Relaxed surfaces of CSc2Mg2 (P-3m1)

Miller indices refer to the conventional cell with roughly a = 3.3 Å, c = 10.6 Å. A slab's termination, or an adsorbate's site, needn't be the most stable one. Unless it was free, the lattice is the bulk crystal's, which may come from another functional.

A (10-16) slab (7 C, 14 Mg and 14 Sc atoms, net moment 7 μB), relaxed in r2SCAN with the first 23 atoms held:
35
Lattice="3.3114 0 0 0 20.207 0 0 0 30.0716" pbc="T T F"
Mg 0 6.028 11.903
Sc 1.656 0.498 12.038
Sc 1.656 16.167 11.961
C 1.656 18.436 11.999
Mg 1.656 3.586 13.406
Sc 0 13.725 13.465
C 0 15.994 13.503
Sc 0 18.263 13.542
Mg 1.656 8.196 13.6
Mg 0 1.144 14.91
Sc 1.656 11.283 14.968
C 1.656 13.552 15.007
Sc 1.656 15.821 15.045
Mg 0 5.754 15.103
Mg 1.656 18.909 16.414
Sc 0 8.841 16.472
C 0 11.11 16.51
Sc 0 13.379 16.549
Mg 1.656 3.312 16.607
Mg 0 16.467 17.917
C 1.656 8.668 18.014
Mg 0 0.87 18.111
Sc 1.656 10.937 18.052
Sc 0 3.331 7.559
Sc 1.656 0.868 8.949
C 1.656 3.097 8.886
C 0 0.698 10.464
Sc 0 2.989 10.514
Sc 0 18.637 10.473
Mg 1.656 14.178 19.266
Sc 0 8.53 19.389
Mg 1.656 18.719 19.57
Mg 0 11.793 20.732
Mg 0 16.405 21.039
Mg 1.656 14.054 22.28

A (10-12) slab (5 C, 10 Mg and 10 Sc atoms, net moment 3.3 μB), relaxed in r2SCAN with the first 9 atoms held:
25
Lattice="3.3114 0 0 0 12.0478 0 0 0 27.8656" pbc="T T F"
Sc 1.656 5.967 12.526
Mg 0 11.931 12.494
Sc 0 8.572 12.85
Mg 1.656 2.608 12.882
C 0 6.587 13.949
Sc 0 4.602 15.048
Mg 1.656 10.565 15.016
Mg 0 1.243 15.404
Sc 1.656 7.207 15.372
Sc 1.656 8.529 7.557
Mg 0 2.506 7.815
Mg 1.656 5.171 8.074
C 0 9.12 8.777
Sc 0 7.257 10.027
Mg 1.656 1.197 10.106
Sc 1.656 9.898 10.203
Mg 0 3.92 10.557
C 1.656 7.965 11.401
C 1.656 5.203 16.506
Mg 0 9.239 17.404
Sc 1.656 3.233 17.635
Mg 1.656 11.942 17.738
Sc 0 5.873 17.887
C 0 3.968 19.089
Sc 1.656 4.432 20.35

A (10-15) slab (6 C, 12 Mg and 12 Sc atoms, net moment 5.7 μB), relaxed in r2SCAN with the first 16 atoms held:
30
Lattice="3.3114 0 0 1.6557 17.8286 0 0 0 29.135" pbc="T T F"
Sc 1.656 1.641 12.257
C 3.311 17.205 12.41
Sc 3.311 14.941 12.563
Mg 1.656 9.443 13.164
Mg 1.656 4.833 13.36
Sc 1.656 17.163 13.961
C 1.656 14.899 14.114
Sc 1.656 12.635 14.267
Mg 3.311 7.136 14.868
Mg 3.311 2.527 15.064
Sc 3.311 14.857 15.665
C 3.311 12.592 15.818
Sc 3.311 10.328 15.971
Mg 1.656 4.83 16.572
Mg 1.656 0.22 16.768
Sc 1.656 12.55 17.369
Sc 3.311 4.097 7.565
C 1.656 3.978 8.909
Sc 1.656 1.759 9.15
Sc 3.311 4 10.538
C 3.311 1.713 10.675
Sc 1.656 17.279 10.872
Mg 3.311 7.08 11.831
C 1.656 10.347 17.621
Mg 3.311 2.599 18.23
Mg 1.656 15.897 18.309
Sc 3.311 10.312 18.966
Mg 1.656 0.432 19.895
Mg 3.311 13.672 19.974
Mg 1.656 16.037 21.333

A (01-14) slab (6 C, 12 Mg and 12 Sc atoms, net moment 4.9 μB), relaxed in r2SCAN:
30
Lattice="3.3114 0 0 0 15.6154 0 0 0 27.9212" pbc="T T F"
Mg 0 4.333 7.76
Sc 1.656 1.457 8.836
C 0 15.533 9.138
Sc 1.656 14.107 9.339
Mg 1.656 6.402 9.489
Sc 0 3.609 10.782
Mg 0 11.662 10.882
C 1.656 2.082 10.998
Sc 0 0.544 11.284
Mg 0 8.441 11.425
Sc 1.656 5.755 12.744
Mg 1.656 13.673 12.743
C 0 4.219 12.957
Sc 1.656 2.676 13.212
Mg 1.656 10.443 13.306
Mg 0 0.091 14.615
Sc 0 7.857 14.71
C 1.656 6.315 14.964
Sc 0 4.778 15.177
Mg 0 12.475 15.178
Mg 1.656 2.092 16.496
Sc 1.656 9.99 16.638
C 0 8.451 16.923
Mg 1.656 14.487 17.039
Sc 1.656 6.924 17.139
Mg 0 4.131 18.432
Sc 0 12.042 18.582
C 1.656 10.616 18.783
Sc 0 9.076 19.085
Mg 1.656 6.2 20.161
